Relaxed crystal structures

Ag2GeO3 (P212121), relaxed in r2SCAN:
{"group": "P2_12_12_1", "cell": {"a": 4.655, "b": 6.985, "c": 10.569}, "sites": [["Ag", "4a", 0.0174, 0.1039, 0.2729], ["Ag", "4a", 0.0905, 0.1292, 0.6245], ["Ge", "4a", 0.019, 0.6319, 0.5646], ["O", "4a", 0.1516, 0.9154, 0.959], ["O", "4a", 0.1945, 0.6436, 0.7107], ["O", "4a", 0.2279, 0.3282, 0.9404]]}

Cu2BeGeTe4 (I-4), relaxed in r2SCAN:
{"group": "I-4", "cell": {"a": 5.927, "c": 11.665}, "sites": [["Cu", "2a", 0, 0, 0], ["Cu", "2c", 0, 0.5, 0.25], ["Be", "2b", 0, 0, 0.5], ["Ge", "2d", 0, 0.5, 0.75], ["Te", "8g", 0.2373, 0.2479, 0.382]]}

Rb2CdGeTe4 (I-42m), relaxed in r2SCAN:
{"group": "I-42m", "cell": {"a": 8.889, "c": 7.34}, "sites": [["Rb", "4c", 0, 0.5, 0], ["Cd", "2a", 0, 0, 0], ["Ge", "2b", 0, 0, 0.5], ["Te", "8i", 0.1625, 0.1625, 0.2765]]}

In2GeTe (I-42d), relaxed in PBEsol:
{"group": "I-42d", "cell": {"a": 6.36, "c": 12.762}, "sites": [["In", "8d", 0.2078, 0.25, 0.125], ["Ge", "4a", 0, 0, 0], ["Te", "4b", 0, 0, 0.5]]}

Ag2CdGeTe4 (I-42m), relaxed in r2SCAN:
{"group": "I-42m", "cell": {"a": 6.361, "c": 12.757}, "sites": [["Ag", "4d", 0, 0.5, 0.25], ["Cd", "2a", 0, 0, 0], ["Ge", "2b", 0, 0, 0.5], ["Te", "8i", 0.267, 0.267, 0.124]]}

Cu2BeGeTe4 (I-42m), relaxed in r2SCAN:
{"group": "I-42m", "cell": {"a": 5.869, "c": 11.931}, "sites": [["Cu", "4d", 0, 0.5, 0.25], ["Be", "2a", 0, 0, 0], ["Ge", "2b", 0, 0, 0.5], ["Te", "8i", 0.2369, 0.2369, 0.1272]]}
